Relaxed crystal structures

CdGaSbTe (R3m), relaxed in r2SCANh:
{"group": "R3m", "cell": {"a": 4.432, "c": 22.286}, "sites": [["Cd", "3a", 0, 0, 0], ["Ga", "3a", 0, 0, 0.4946], ["Sb", "3a", 0, 0, 0.125], ["Te", "3a", 0, 0, 0.6143]]}

Mg2CdTe3 (P3m1), relaxed in r2SCAN+rVV10:
{"group": "P3m1", "cell": {"a": 4.576, "c": 11.176}, "sites": [["Cd", "1a", 0, 0, 0], ["Mg", "1b", "1/3", "2/3", 0.3323], ["Mg", "1c", "2/3", "1/3", 0.6629], ["Te", "1a", 0, 0, 0.2526], ["Te", "1b", "1/3", "2/3", 0.5821], ["Te", "1c", "2/3", "1/3", 0.912]]}
